Relaxed structures from a DFT study of an adatom of Ti on free-standing monolayer PdS2 (pentagonal)

They can include metastable forms and reference structures, such as a clean host or a free molecule. Learned potentials proposed many of the starting structures, and made any amorphous part.

A slab (Pd24S48Ti, net moment 2 μB), relaxed in HSE06:
73
Lattice="16.2796 11.0471 0 -16.2796 11.0471 0 0 0 17" pbc="T T F"
S -1.102 1.396 6.874
S -2.714 4.124 7.302
S 9.616 12.293 7.401
S -6.613 6.82 7.512
S 8.05 15.061 7.503
S -1.112 6.805 7.605
S 8.123 9.473 7.589
Pd 12.836 11.779 7.581
S 4.26 6.721 7.728
S -8.176 9.547 7.702
S 2.686 9.492 7.736
S -2.715 9.576 7.719
S 4.257 12.259 7.727
S 2.662 3.935 7.766
S 9.742 6.731 7.766
S -12.075 12.224 7.838
S -6.569 12.31 7.791
S -8.144 15.026 7.782
S -1.132 12.307 7.866
S 2.677 15.014 7.858
S 4.268 17.781 7.89
Pd -0.62 3.401 8.025
Pd 10.234 14.473 7.98
S -2.69 15.092 8.005
Pd -3.288 6.201 8.098
S 13.859 9.497 8.053
Pd -8.716 6.15 8.247
Pd 10.286 8.935 8.243
S -13.61 9.435 8.156
Pd 7.541 11.656 8.175
S -1.037 17.818 8.18
Pd 2.105 6.109 8.35
Pd -6.014 8.931 8.265
Pd 4.846 8.883 8.326
Pd 4.812 3.349 8.408
Pd 7.567 6.134 8.358
Pd -0.578 8.917 8.355
Pd 2.134 11.635 8.421
Pd -8.727 11.68 8.393
Pd -3.291 11.692 8.442
Pd 4.855 14.402 8.362
S -3.863 2.863 8.477
Pd -11.407 8.876 8.518
Pd -5.999 14.446 8.47
S 10.819 11.13 8.629
Pd -0.553 14.415 8.608
Pd -3.253 17.238 8.635
S -5.446 5.539 8.66
Pd -14.14 11.614 8.723
Pd 2.186 17.123 8.663
S 7.038 13.806 8.833
S -0.08 5.509 8.875
S -3.871 8.295 8.884
S 7.017 8.303 8.917
S 5.433 11.034 8.934
Ti 14.936 11.512 8.895
S 1.436 2.769 8.996
S 5.409 5.515 8.979
S -9.223 8.282 8.987
S 1.559 8.262 8.986
S -5.45 11.046 9.009
S -9.301 13.821 9.032
S 5.482 16.533 9.022
S -0.011 11.035 9.079
S -10.858 11.053 9.07
S 1.611 13.762 9.137
S -5.446 16.614 9.103
S -3.87 19.439 9.132
Pd -0.388 19.859 9.05
S -3.873 13.82 9.157
S 0.054 16.503 9.367
S 1.771 19.203 9.541
S -15.856 10.798 10.126

A slab (Pd24S48Ti, charge -1, net moment 1 μB), relaxed in HSE06:
73
Lattice="16.2796 11.0471 0 -16.2796 11.0471 0 0 0 17" pbc="T T F"
S 13.177 9.68 6.591
S -1.369 1.207 6.838
S 9.741 6.799 7.041
S 7.999 9.552 7.115
S -11.966 12.219 7.068
S 9.554 12.365 7.148
S -8.07 15.049 7.105
S 2.663 3.896 7.173
S -2.767 4.019 7.196
S 4.252 6.732 7.2
S -13.47 9.359 7.169
S -1.142 6.732 7.282
S -6.497 12.32 7.276
S -6.604 6.797 7.397
S -8.15 9.49 7.396
S 2.658 9.496 7.384
S -2.695 9.567 7.399
S 8.03 15.089 7.403
Pd 12.754 11.769 7.505
S -1.043 12.327 7.548
S 4.233 12.294 7.554
S -2.442 15.232 7.572
Pd -1.096 21.109 7.636
Pd -0.637 3.262 7.729
Pd 4.852 3.34 7.72
Pd 7.601 6.135 7.722
Pd 10.172 8.971 7.659
S -0.871 18.716 7.724
Pd 2.121 6.05 7.85
Pd -8.672 11.688 7.848
Pd -5.896 14.516 7.787
Pd -3.291 6.153 7.913
Pd 4.817 8.863 7.915
Pd -14.038 11.525 7.873
Pd 7.483 11.678 7.897
Pd 10.209 14.477 7.87
S 2.658 15.02 7.877
Pd -3.113 17.465 7.919
S 4.177 17.73 7.907
Pd -5.985 8.942 8
Pd -0.572 8.862 8.011
Pd -3.224 11.743 8.011
Pd -8.725 6.171 8.14
S 12.372 8.545 8.145
Pd -11.4 8.864 8.11
Pd 2.126 11.602 8.208
S 10.698 11.119 8.341
S -9.251 13.849 8.344
Pd 4.851 14.405 8.288
S -5.291 16.716 8.286
S 1.52 2.622 8.39
S -3.911 2.783 8.415
S -0.022 5.4 8.444
S 5.451 5.486 8.36
S 6.997 8.263 8.408
S -10.84 11.095 8.417
Pd -0.463 14.415 8.473
S -5.433 5.537 8.57
S 1.566 8.183 8.581
S -3.84 8.311 8.607
S -5.396 11.123 8.574
S -3.79 13.951 8.555
Ti 1.089 19.7 8.588
S 5.408 10.983 8.662
S 7.032 13.792 8.704
S -9.242 8.349 8.773
S -0.027 10.974 8.772
S 5.501 16.536 8.969
Pd 2.183 17.025 8.952
S 1.634 13.671 9.09
S -15.814 10.748 9.177
S 0.077 16.36 9.525
S 1.907 18.844 10.409

A slab (Pd24S48Ti, charge -1, net moment 1 μB), relaxed in HSE06:
73
Lattice="16.2796 11.0471 0 -16.2796 11.0471 0 0 0 17" pbc="T T F"
S -1.989 20.198 6.781
S -1.176 17.704 8.308
S -1.27 1.275 8.366
S 2.688 4 8.424
S -13.562 9.453 8.408
S -2.727 9.513 8.446
S -11.977 12.276 8.387
S -6.588 12.275 8.398
S -1.129 12.266 8.429
S -2.731 15.028 8.399
S -1.156 6.751 8.502
S 4.29 6.765 8.518
S -8.175 9.499 8.47
S 2.718 9.517 8.548
Ti 13.032 9.585 8.536
S 2.723 15.023 8.539
S -8.159 15.06 8.488
S -6.59 6.749 8.567
S 4.311 12.272 8.622
S 4.296 17.777 8.551
Pd -0.489 19.867 8.618
S -2.832 4.028 8.709
S 9.729 6.756 8.653
S 8.178 9.544 8.732
S 8.137 15.015 8.702
Pd -14.156 11.637 8.899
S 9.759 12.291 8.913
Pd -3.288 11.668 9.033
Pd -0.626 3.38 9.104
Pd 4.835 3.375 9.065
Pd 2.129 6.138 9.113
Pd -11.431 8.9 9.119
Pd -6.021 8.926 9.104
Pd -0.582 8.904 9.106
Pd -8.729 11.663 9.062
Pd -6.012 14.411 9.073
Pd -0.582 14.418 9.064
Pd 2.127 17.18 9.119
Pd -8.73 6.145 9.231
Pd 7.563 6.137 9.201
Pd -3.296 6.209 9.2
Pd 4.855 8.9 9.214
Pd 2.137 11.665 9.168
Pd -3.299 17.135 9.158
Pd 4.851 14.425 9.257
Pd 10.307 8.862 9.408
Pd 7.58 11.672 9.405
Pd 12.985 11.836 9.381
S -0.036 22.024 9.359
Pd 10.274 14.498 9.466
S 1.529 2.71 9.586
S -0.016 5.525 9.745
S -10.884 11.071 9.69
S -5.445 11.081 9.665
S -0.03 11.06 9.727
S -9.299 13.807 9.703
S -3.849 13.806 9.663
S -0.047 16.582 9.674
S 1.537 19.345 9.685
S 5.396 5.511 9.758
S -9.285 8.319 9.784
S 1.555 8.283 9.763
S -3.863 8.372 9.763
S 1.546 13.818 9.765
S -5.424 16.501 9.822
S -5.446 5.634 9.903
S 6.99 8.274 9.886
S 5.398 11.04 9.905
S 5.398 16.592 9.863
S 6.981 13.836 9.973
S 10.938 10.992 10.069
S -3.855 3.045 10.219
S -3.876 19.15 10.191

A slab (Pd24S48Ti), relaxed in HSE06:
73
Lattice="16.2796 11.0471 0 -16.2796 11.0471 0 0 0 17" pbc="T T F"
S 13.306 9.601 6.863
S -13.491 9.491 7.047
S -1.279 1.137 7.081
S 9.727 6.803 7.116
S 8.04 9.53 7.144
S -12.003 12.273 7.089
S 9.599 12.332 7.117
S -8.112 15.063 7.123
S -2.712 3.987 7.243
S -6.58 6.789 7.22
S -8.15 9.514 7.222
S -6.521 12.319 7.199
S 8.061 15.075 7.223
S 2.647 3.92 7.284
S -1.125 6.724 7.298
S 4.242 6.737 7.251
S 2.655 9.501 7.338
S -2.696 9.552 7.305
S -1.085 12.339 7.418
S 4.233 12.29 7.356
S -2.592 15.173 7.431
S 2.652 15.059 7.523
Pd 12.794 11.744 7.614
S 4.226 17.753 7.569
Pd 4.842 3.365 7.786
Pd 7.58 6.147 7.774
Pd 10.193 8.961 7.765
Pd -8.689 11.692 7.77
Pd 7.496 11.682 7.817
Pd -5.951 14.492 7.791
Pd 10.221 14.47 7.788
Pd -0.598 3.247 7.9
Pd -3.286 6.143 7.871
Pd 2.113 6.08 7.922
Pd -8.715 6.169 7.917
Pd -11.403 8.885 7.907
Pd -5.995 8.934 7.853
Pd 4.815 8.887 7.896
Pd -3.256 11.721 7.924
Pd -0.576 8.884 7.969
Pd -14.037 11.578 7.98
Pd 2.115 11.646 8.041
Pd 4.838 14.427 8.02
Pd -3.178 17.351 7.972
S -0.82 18.106 7.978
Pd -1.143 21.207 8.144
Pd -0.531 14.476 8.195
S 12.382 8.467 8.338
S -3.925 2.787 8.431
S 5.439 5.508 8.431
S 6.986 8.286 8.44
S -10.846 11.089 8.357
S 10.703 11.131 8.395
S -9.26 13.838 8.361
S -5.36 16.671 8.361
S -0.03 5.43 8.524
S -5.454 5.549 8.458
S -3.86 8.306 8.504
S 5.393 11.036 8.548
S -5.424 11.098 8.48
S 7.005 13.821 8.521
S -3.841 13.895 8.519
Ti 1.16 19.814 8.484
S 1.571 2.673 8.583
S 1.561 8.239 8.589
S -9.253 8.337 8.554
Pd 2.228 17.102 8.565
S -0.029 11.032 8.656
S 5.49 16.555 8.69
S 1.598 13.777 8.779
S 0.031 16.546 9.113
S -15.656 10.738 9.48
S 2.106 18.83 10.137

A slab (Pd24S48Ti, charge -2), relaxed in HSE06:
73
Lattice="16.2796 11.0471 0 -16.2796 11.0471 0 0 0 17" pbc="T T F"
S -0.551 0.702 6.666
S -2.731 9.529 8.532
S -1.145 12.307 8.501
S 2.715 15.047 8.504
S -2.729 15.083 8.531
S -2.699 3.985 8.564
S -6.55 6.742 8.581
S 4.282 6.739 8.646
S 9.7 6.77 8.608
S -8.153 9.515 8.565
S 2.707 9.526 8.569
S 13.633 9.567 8.647
S -6.576 12.292 8.555
S 4.297 12.276 8.569
S 8.133 15.025 8.613
S -8.163 15.054 8.61
S 4.293 17.818 8.594
S -1.145 17.859 8.597
Ti -1.004 1.105 8.687
S -1.062 6.777 8.676
S -13.588 9.498 8.689
S 8.116 9.517 8.683
S -12.038 12.304 8.652
S 2.648 3.991 8.823
S 9.7 12.212 8.773
Pd -3.288 11.688 9.141
Pd -0.581 14.455 9.132
Pd -8.701 6.139 9.218
Pd -3.241 6.149 9.198
Pd -11.423 8.908 9.248
Pd -5.996 8.909 9.182
Pd 4.837 8.905 9.248
Pd -0.587 8.959 9.192
Pd -8.718 11.669 9.201
Pd 2.136 11.693 9.155
Pd -6.002 14.444 9.195
Pd 4.85 14.433 9.191
Pd -3.289 17.226 9.219
Pd 2.147 17.183 9.196
Pd 4.826 3.389 9.331
Pd -0.577 3.455 9.308
Pd 7.555 6.147 9.267
Pd 10.253 8.904 9.334
Pd 12.923 11.632 9.299
Pd 7.523 11.673 9.298
Pd 10.289 14.4 9.251
Pd 2.139 6.194 9.376
Pd -14.142 11.638 9.369
Pd -0.527 19.939 9.373
S -3.817 2.773 9.827
S -5.384 5.51 9.8
S -9.26 8.297 9.84
S -3.845 8.317 9.807
S -5.426 11.066 9.788
S -0.019 11.118 9.787
S -3.843 13.839 9.781
S 1.569 13.841 9.755
S -5.435 16.59 9.838
S -0.014 16.584 9.801
S 5.423 16.579 9.833
S 5.412 5.546 9.926
S 6.972 8.291 9.917
S 1.561 8.365 9.865
S -10.861 11.068 9.858
S 5.364 11.063 9.886
S -9.276 13.811 9.861
S 6.981 13.837 9.876
S -3.822 19.372 9.898
S 1.487 2.704 10.006
S 1.619 19.285 9.952
S 0.006 5.727 10.106
S 10.671 11.014 10.149
S 0.121 21.979 10.334

A slab (Pd24S48Ti, charge +2), relaxed in rev-vdW-DF2:
73
Lattice="16.3053 11.1023 0 -16.3053 11.1023 0 0 0 17" pbc="T T F"
S -1.096 1.27 6.973
S -2.695 4.085 7.195
S -6.609 6.856 7.221
S 9.666 12.358 7.188
S 8.066 15.136 7.216
S -1.118 6.805 7.431
S 8.134 9.512 7.421
S -8.19 9.618 7.382
S 4.27 12.312 7.427
S 2.684 9.523 7.501
S -2.716 9.608 7.452
S -6.578 12.388 7.524
S 2.669 15.085 7.509
S 4.276 17.876 7.475
S 2.654 3.965 7.6
S 4.26 6.757 7.554
S 9.767 6.802 7.597
S -12.102 12.305 7.617
S -1.135 12.374 7.567
S -8.169 15.121 7.555
Pd 12.881 11.809 7.711
S -2.717 15.183 7.712
S -13.669 9.522 7.792
Pd 10.238 14.55 7.801
Pd -8.738 6.187 7.94
Pd -3.313 6.2 7.938
S 13.82 9.596 7.851
S -1.034 17.945 7.902
Pd -0.605 3.347 8.026
Pd -6.028 8.978 7.999
Pd 7.566 11.709 7.97
Pd 4.854 8.933 8.143
Pd 10.325 9.002 8.117
Pd -8.746 11.746 8.142
Pd 4.854 14.48 8.052
Pd 4.822 3.369 8.231
Pd 2.1 6.141 8.213
Pd 7.582 6.177 8.199
Pd -11.449 8.925 8.171
Pd -0.58 8.951 8.155
Pd -3.299 11.746 8.181
Pd 2.136 11.691 8.155
Pd -6.012 14.526 8.249
Pd -0.565 14.504 8.318
Pd 2.179 17.216 8.295
S -3.909 2.858 8.397
Pd -3.244 17.34 8.427
S -5.507 5.593 8.506
Pd -14.183 11.694 8.514
S 10.787 11.23 8.575
S 7.037 13.887 8.598
S -9.257 8.325 8.683
S -3.885 8.329 8.672
S 5.435 11.109 8.724
S 5.459 16.634 8.706
S -0.091 5.525 8.779
S 5.42 5.539 8.846
S 1.568 8.32 8.846
S 7.023 8.348 8.802
S -10.879 11.08 8.841
S -5.467 11.098 8.787
S -0.019 11.1 8.845
Pd -0.394 20.041 8.794
S 1.616 13.839 8.86
S -9.302 13.884 8.856
S -3.87 13.882 8.93
S -5.436 16.691 8.931
S 1.511 2.798 8.957
Ti 14.982 11.554 9.018
S -3.868 19.533 9.014
S 0.069 16.597 9.094
S 1.793 19.289 9.202
S -15.802 10.807 10.027

A slab (Pd60S120Ti, charge +2), relaxed in r2SCAN+rVV10:
181
Lattice="32.4444 0 0 0 27.6292 0 0 0 17" pbc="T T F"
S 31.353 1.296 6.92
S 25.862 1.269 7.142
S 24.253 4.044 7.149
S 20.483 1.246 7.24
S 29.755 4.089 7.191
S 25.865 6.845 7.206
S 15.071 1.231 7.298
S 13.466 3.991 7.338
S 18.875 4.01 7.253
S 15.058 6.762 7.345
S 20.464 6.796 7.257
S 18.884 9.549 7.336
S 24.3 9.589 7.343
S 15.099 23.327 7.321
S 13.491 26.088 7.314
S 18.914 26.092 7.299
S 9.64 1.211 7.403
S 13.469 9.513 7.398
S 15.075 12.283 7.4
S 20.495 12.319 7.403
S 13.49 15.031 7.411
S 18.915 15.063 7.427
S 9.677 17.776 7.444
S 15.097 17.802 7.387
S 13.504 20.554 7.36
S 18.933 20.57 7.398
S 9.68 23.304 7.383
S 20.53 23.343 7.375
S 8.064 26.075 7.432
S 24.349 26.074 7.355
S 8.039 3.973 7.47
S 9.632 6.737 7.466
S 31.326 6.779 7.494
S 8.051 9.488 7.518
S 29.74 9.56 7.502
S 9.656 12.256 7.484
S 25.911 12.344 7.504
S 8.071 15.007 7.504
S 20.526 17.828 7.472
S 8.082 20.533 7.463
S 4.211 6.713 7.626
S 2.656 9.488 7.628
S 4.252 12.248 7.608
S 31.317 12.301 7.628
S 2.672 15.015 7.638
S 24.333 15.093 7.564
S 4.277 17.766 7.616
S 24.367 20.585 7.592
S 25.988 23.36 7.602
Pd 29.037 0.722 7.667
S 4.166 1.156 7.66
S 2.616 3.938 7.652
S 29.728 15.083 7.691
S 25.948 17.854 7.682
S 2.68 20.522 7.701
S 4.285 23.273 7.658
Pd 26.407 3.451 7.756
S 31.33 17.83 7.764
Pd 18.346 0.624 7.913
Pd 23.751 0.637 7.865
Pd 15.628 3.382 7.947
Pd 21.032 3.408 7.867
Pd 18.33 6.158 7.928
Pd 23.725 6.187 7.851
S 29.765 20.632 7.871
Pd 15.648 25.488 7.949
S 2.634 26.022 7.916
S 30.011 26.139 7.875
Pd 12.931 0.609 7.968
Pd 31.83 3.345 8.013
Pd 12.92 6.134 8.018
Pd 29.133 6.183 7.954
Pd 15.629 8.907 8.005
Pd 21.035 8.933 7.957
Pd 26.437 8.949 7.992
Pd 18.342 11.687 8.028
Pd 15.644 14.434 8.047
Pd 12.95 17.187 8.047
Pd 15.656 19.962 8.01
Pd 12.954 22.712 7.987
Pd 18.369 22.731 7.999
S 31.446 23.365 8.017
Pd 10.236 25.465 8.011
Pd 21.068 25.513 7.972
Pd 7.509 0.595 8.11
Pd 10.209 3.359 8.051
Pd 10.217 8.884 8.109
Pd 12.932 11.66 8.065
Pd 23.748 11.709 8.08
Pd 10.235 14.411 8.108
Pd 21.054 14.457 8.103
Pd 18.361 17.212 8.07
Pd 10.248 19.937 8.056
Pd 21.073 19.987 8.108
Pd 7.561 22.689 8.123
Pd 23.796 22.756 8.147
Pd 26.515 25.563 8.089
Pd 4.775 3.322 8.242
Pd 7.499 6.113 8.159
Pd 4.808 8.868 8.245
Pd 31.856 8.909 8.225
Pd 7.521 11.639 8.179
Pd 29.153 11.688 8.208
Pd 4.833 14.399 8.242
Pd 26.464 14.466 8.249
Pd 7.547 17.162 8.156
Pd 23.772 17.234 8.23
Pd 2.064 6.104 8.275
Pd 2.109 11.643 8.283
Pd 31.87 14.436 8.326
Pd 2.142 17.16 8.325
Pd 4.856 19.914 8.252
Pd 4.845 25.432 8.287
S 28.554 2.861 8.357
Pd 29.177 17.225 8.388
Pd 26.491 20.006 8.35
S 26.96 0.153 8.527
S 23.191 2.804 8.467
S 21.585 5.561 8.521
S 26.94 5.58 8.474
Pd 31.901 19.955 8.485
Pd 2.19 22.648 8.464
Pd 29.236 22.798 8.508
S 16.202 0.015 8.578
S 21.607 0.057 8.551
Pd 2.101 0.568 8.572
S 12.378 2.754 8.634
S 17.788 2.777 8.556
S 16.192 5.531 8.603
S 17.787 8.299 8.615
S 23.185 8.313 8.581
S 16.213 22.124 8.626
S 12.398 24.867 8.62
S 17.799 24.89 8.605
S 10.786 5.504 8.707
S 12.382 8.278 8.697
S 28.562 8.299 8.687
S 10.796 11.036 8.746
S 16.196 11.053 8.668
S 21.59 11.067 8.673
S 12.394 13.812 8.719
S 17.791 13.831 8.699
S 10.811 16.57 8.725
S 16.205 16.59 8.685
S 12.406 19.345 8.675
S 17.799 19.368 8.689
S 10.818 22.099 8.664
S 21.621 22.156 8.716
S 23.208 24.926 8.683
S 10.796 27.616 8.652
S 6.967 2.739 8.783
S 32.323 5.493 8.821
S 6.974 8.264 8.84
S 26.981 11.063 8.77
S 6.996 13.794 8.837
S 23.186 13.838 8.793
S 21.602 16.605 8.788
S 7.028 19.317 8.812
S 7.036 24.845 8.781
S 5.368 5.477 8.861
S 1.541 8.272 8.923
S 5.387 11.021 8.874
S 32.397 11.05 8.923
S 1.578 13.797 8.945
S 28.594 13.82 8.923
S 5.421 16.547 8.877
S 23.192 19.388 8.853
S 5.46 22.058 8.887
Pd 32.059 25.454 8.877
S 5.402 27.598 8.876
Ti 31.134 0.452 8.951
S 1.469 2.767 8.963
S 0.001 16.567 9.015
S 27.014 16.6 8.98
S 1.626 19.295 9.031
S 27.04 22.184 8.974
S 28.609 25.003 9.01
S 28.605 19.372 9.082
S 0.076 22.048 9.232
S 1.787 24.729 9.32
S 0.452 27.372 10.08

A slab (Pd24S48Ti, charge +1, net moment 1 μB), relaxed in rev-vdW-DF2:
73
Lattice="16.3053 11.1023 0 -16.3053 11.1023 0 0 0 17" pbc="T T F"
S -1.121 1.277 6.939
S -2.74 4.047 6.982
S 13.544 9.518 6.99
S -6.625 6.8 7.088
S -1.116 6.835 7.085
S 2.748 4.039 7.225
S -8.218 9.582 7.231
S -2.712 9.594 7.173
S 9.7 12.34 7.194
S 8.087 15.119 7.17
S -12.032 12.334 7.344
S -6.6 12.337 7.323
S 4.363 6.822 7.395
S -13.669 9.555 7.398
S 2.785 9.586 7.388
S -1.128 12.383 7.404
S 4.235 17.879 7.391
S 4.341 12.339 7.459
S -8.162 15.133 7.536
S 2.682 15.129 7.505
Pd 13.037 11.777 7.618
S -2.788 15.13 7.65
Pd -0.592 3.425 7.668
Pd -3.294 6.189 7.683
Pd 10.271 14.494 7.702
Pd -6.038 8.931 7.799
S 8.417 9.525 7.799
S -1.29 17.835 7.771
Pd -8.747 6.178 7.863
Pd 2.16 6.189 7.888
Pd -0.562 8.96 7.859
Pd -14.213 11.752 7.937
Pd 4.848 3.392 8.012
S 9.821 6.757 7.991
Pd -11.492 8.939 8.004
Pd -8.758 11.714 7.981
Pd -3.293 11.694 7.974
Pd -0.661 20.069 8.014
Pd 4.935 8.97 8.107
Pd 2.172 11.721 8.078
Pd 7.692 11.733 8.129
Pd 4.871 14.508 8.066
Pd -6.04 14.414 8.197
Pd -0.597 14.499 8.204
Pd 2.096 17.289 8.154
S -3.841 2.815 8.311
S -5.447 5.559 8.338
Pd 7.603 6.16 8.303
S -0.14 0.102 8.427
S -0.041 5.565 8.395
S -3.864 8.311 8.408
S 1.529 2.835 8.472
S -9.298 8.33 8.554
S 1.574 8.321 8.584
S -5.467 11.04 8.558
S -0.009 11.078 8.647
S 7.073 13.92 8.587
S 5.392 5.54 8.733
S -10.915 11.093 8.651
S -9.332 13.842 8.739
S 5.442 16.679 8.657
Pd -3.353 17.135 8.671
Pd 10.441 8.841 8.834
S 5.497 11.127 8.764
S -3.883 13.756 8.831
S 1.577 13.857 8.79
S 1.507 19.481 8.76
S 7.046 8.338 8.926
S 0.003 16.638 8.948
Ti 13.22 9.602 9.207
S -5.519 16.411 9.202
S 11.407 10.982 9.266
S -4.08 18.91 10.061

A slab (Pd60S120Ti, charge +1, net moment 1 μB), relaxed in r2SCAN+rVV10:
181
Lattice="32.4444 0 0 0 27.6292 0 0 0 17" pbc="T T F"
S 31.322 1.255 6.936
S 29.71 4.01 6.929
S 25.873 6.759 6.969
S 31.32 6.778 6.953
S 24.28 9.522 7.042
S 29.726 9.537 6.965
S 25.88 12.288 7.044
S 29.683 26.043 6.982
S 24.282 3.976 7.096
S 2.707 9.537 7.137
S 31.324 12.308 7.082
S 25.887 1.218 7.162
S 2.711 3.993 7.168
S 20.479 6.738 7.234
S 4.296 6.76 7.202
S 4.288 12.306 7.244
S 20.471 12.283 7.209
S 24.283 15.056 7.193
S 29.718 15.061 7.162
S 8.102 9.525 7.314
S 18.883 9.511 7.258
S 9.686 12.29 7.347
S 15.08 12.282 7.337
S 2.683 15.076 7.289
S 18.886 15.056 7.299
S 25.894 17.805 7.325
S 4.249 1.206 7.383
S 9.671 1.223 7.441
S 8.095 3.987 7.377
S 13.511 3.983 7.426
S 18.922 3.964 7.381
S 15.09 6.743 7.38
S 9.689 6.751 7.366
S 13.494 9.515 7.362
S 8.088 15.062 7.358
S 13.489 15.053 7.361
S 4.263 17.835 7.403
S 9.674 17.822 7.398
S 15.085 17.819 7.379
S 20.496 17.823 7.362
S 31.302 17.847 7.385
S 8.073 20.589 7.441
S 13.499 20.584 7.415
S 18.923 20.586 7.43
S 15.104 23.344 7.449
S 15.109 1.223 7.456
S 20.557 1.198 7.463
S 2.642 20.603 7.516
S 4.227 23.332 7.508
S 9.665 23.34 7.453
S 20.555 23.35 7.54
S 2.627 26.085 7.47
S 8.074 26.103 7.457
S 13.519 26.099 7.461
S 18.986 26.085 7.523
Pd 29.18 0.671 7.6
Pd 26.452 3.373 7.645
Pd 31.845 3.406 7.622
Pd 29.16 6.16 7.573
Pd 26.449 8.906 7.619
S 24.322 20.586 7.579
S 29.644 20.58 7.648
Pd 23.764 6.145 7.734
Pd 2.119 6.155 7.749
Pd 31.861 8.918 7.654
Pd 23.749 11.663 7.744
Pd 29.163 11.667 7.669
Pd 21.053 8.901 7.829
Pd 2.123 11.676 7.81
Pd 26.443 14.408 7.778
Pd 31.856 14.434 7.832
S 31.156 23.275 7.763
S 24.603 26.042 7.842
Pd 4.815 3.384 7.944
Pd 4.827 8.916 7.865
Pd 18.344 11.667 7.917
Pd 21.043 14.421 7.891
Pd 2.069 0.647 7.96
Pd 21.094 3.379 7.978
Pd 7.526 6.15 7.971
Pd 12.944 6.143 8.041
Pd 18.36 6.136 7.973
Pd 10.237 8.909 7.999
Pd 15.649 8.905 7.99
Pd 7.528 11.675 7.957
Pd 12.938 11.671 8
Pd 4.821 14.445 7.954
Pd 10.233 14.44 8.009
Pd 15.642 14.433 7.985
Pd 2.111 17.2 8.016
Pd 7.523 17.204 8.034
Pd 12.937 17.202 8.026
Pd 18.349 17.198 7.997
Pd 23.749 17.174 7.961
Pd 29.156 17.158 7.962
S 26.005 23.293 8.033
Pd 31.78 25.498 7.998
Pd 7.511 0.63 8.077
Pd 12.951 0.62 8.095
Pd 18.401 0.611 8.118
Pd 23.896 0.621 8.114
Pd 10.236 3.381 8.057
Pd 15.665 3.38 8.073
Pd 21.058 19.949 8.096
Pd 4.806 19.972 8.106
Pd 10.229 19.968 8.064
Pd 15.65 19.963 8.05
Pd 7.512 22.735 8.106
Pd 12.946 22.73 8.081
Pd 18.379 22.728 8.114
Pd 4.785 25.487 8.12
Pd 10.23 25.489 8.096
Pd 15.674 25.49 8.107
S 27.02 5.551 8.239
S 28.607 8.301 8.236
Pd 26.439 19.87 8.215
Pd 31.827 19.957 8.183
Pd 2.071 22.742 8.19
Pd 21.145 25.499 8.196
S 28.629 2.81 8.267
S 32.378 5.557 8.286
S 27.011 11.042 8.293
S 32.282 0.099 8.415
S 1.511 2.835 8.435
S 1.544 8.305 8.371
S 23.231 8.301 8.384
S 32.397 11.051 8.37
S 28.597 13.784 8.391
Pd 23.799 22.702 8.36
S 23.283 2.811 8.518
S 21.652 5.56 8.511
S 5.363 11.062 8.546
S 21.622 11.051 8.455
S 1.547 13.804 8.508
S 23.206 13.792 8.47
S 26.998 16.506 8.544
S 5.354 5.55 8.55
S 6.957 8.309 8.582
S 17.814 8.299 8.593
S 10.787 11.064 8.645
S 16.21 11.061 8.614
S 6.962 13.82 8.617
S 17.8 13.814 8.593
S 21.605 16.547 8.603
S 32.403 16.549 8.607
S 16.203 16.579 8.647
S 5.35 0.024 8.719
S 10.794 0.012 8.733
S 16.237 0.012 8.746
S 6.951 2.797 8.671
S 12.386 2.777 8.72
S 17.824 2.775 8.71
S 10.788 5.541 8.68
S 16.222 5.543 8.678
S 12.384 8.302 8.663
S 12.383 13.824 8.65
S 5.373 16.579 8.664
S 10.79 16.586 8.674
S 6.962 19.347 8.713
S 12.383 19.35 8.692
S 17.797 19.339 8.688
S 10.794 22.113 8.724
S 16.219 22.106 8.721
Pd 29.107 22.578 8.673
S 6.948 24.889 8.744
S 12.385 24.878 8.735
S 21.713 0.038 8.778
S 28.585 19.21 8.824
S 1.544 19.321 8.759
S 23.182 19.281 8.754
S 5.37 22.114 8.776
S 21.61 22.082 8.829
S 1.477 24.924 8.788
S 17.821 24.871 8.776
S 32.42 22.086 8.932
Pd 26.624 25.37 8.861
S 23.257 24.876 8.975
S 26.959 21.857 9.22
Ti 29.393 26.144 9.195
S 27.589 27.508 9.284
S 28.425 24.357 10.071

A slab (Pd24S48Ti), relaxed in r2SCAN+rVV10:
73
Lattice="16.2222 11.0517 0 -16.2222 11.0517 0 0 0 17" pbc="T T F"
S 13.266 9.575 6.893
S -13.469 9.492 6.974
S -1.238 1.131 7.097
S 9.704 6.798 7.136
S -11.963 12.278 7.072
S 9.591 12.319 7.138
S -8.088 15.061 7.133
S -6.542 6.778 7.219
S -8.125 9.51 7.197
S 8.014 9.521 7.164
S -6.492 12.315 7.198
S 8.039 15.067 7.217
S 2.628 3.913 7.295
S -2.703 3.977 7.269
S -1.113 6.72 7.325
S 4.234 6.73 7.269
S -2.687 9.545 7.323
S 4.228 12.277 7.35
S 2.641 9.491 7.357
S -1.067 12.334 7.437
S -2.572 15.179 7.431
S 2.63 15.043 7.49
S 4.211 17.748 7.492
Pd 12.773 11.729 7.656
Pd 4.822 3.356 7.807
Pd 7.558 6.138 7.809
Pd 10.168 8.951 7.809
Pd -8.663 11.683 7.772
Pd 7.48 11.674 7.844
Pd -5.926 14.488 7.811
Pd 10.195 14.46 7.82
Pd -0.59 3.231 7.938
Pd -3.273 6.135 7.91
Pd -8.686 6.16 7.905
Pd -11.382 8.874 7.872
Pd -5.976 8.927 7.869
Pd 4.803 8.879 7.928
Pd -3.241 11.715 7.947
Pd 2.107 6.071 7.96
Pd -0.57 8.878 8.013
Pd -13.995 11.564 7.974
Pd 4.821 14.42 8.008
Pd -3.161 17.347 8.006
S -0.809 18.131 8.008
Pd 2.112 11.639 8.068
Pd -0.521 14.478 8.218
Pd -1.115 21.196 8.171
S 12.355 8.456 8.404
S -10.827 11.074 8.361
S -9.224 13.825 8.394
S -5.341 16.661 8.409
S -3.895 2.769 8.487
S -5.444 5.539 8.505
S 5.417 5.494 8.478
S -9.236 8.328 8.541
S 6.974 8.277 8.494
S -5.413 11.09 8.513
S 10.676 11.121 8.456
S 6.987 13.817 8.546
S -3.816 13.89 8.548
Pd 2.231 17.102 8.528
Ti 1.169 19.815 8.471
S 1.577 2.649 8.623
S -0.032 5.42 8.578
S 1.568 8.23 8.648
S -3.845 8.298 8.552
S 5.374 11.032 8.586
S -0.03 11.027 8.713
S 5.453 16.56 8.671
S 1.613 13.776 8.81
S 0.041 16.548 9.139
S -15.579 10.731 9.52
S 2.192 18.826 10.107
